Relaxed crystal structures

ScMo2O6 (P21), relaxed in r2SCAN+U:
{"group": "P2_1", "cell": {"a": 5.673, "b": 4.685, "c": 7.884, "beta": 92.06}, "sites": [["Sc", "2a", 0.2471, 0, 0.4994], ["Mo", "2a", 0.0832, 0.512, 0.8347], ["Mo", "2a", 0.425, 0.5086, 0.1751], ["O", "2a", 0.0547, 0.6817, 0.6106], ["O", "2a", 0.1237, 0.3132, 0.0638], ["O", "2a", 0.2162, 0.7904, 0.2497], ["O", "2a", 0.2885, 0.201, 0.7392], ["O", "2a", 0.3945, 0.7162, 0.9367], ["O", "2a", 0.4472, 0.3162, 0.3897]]}
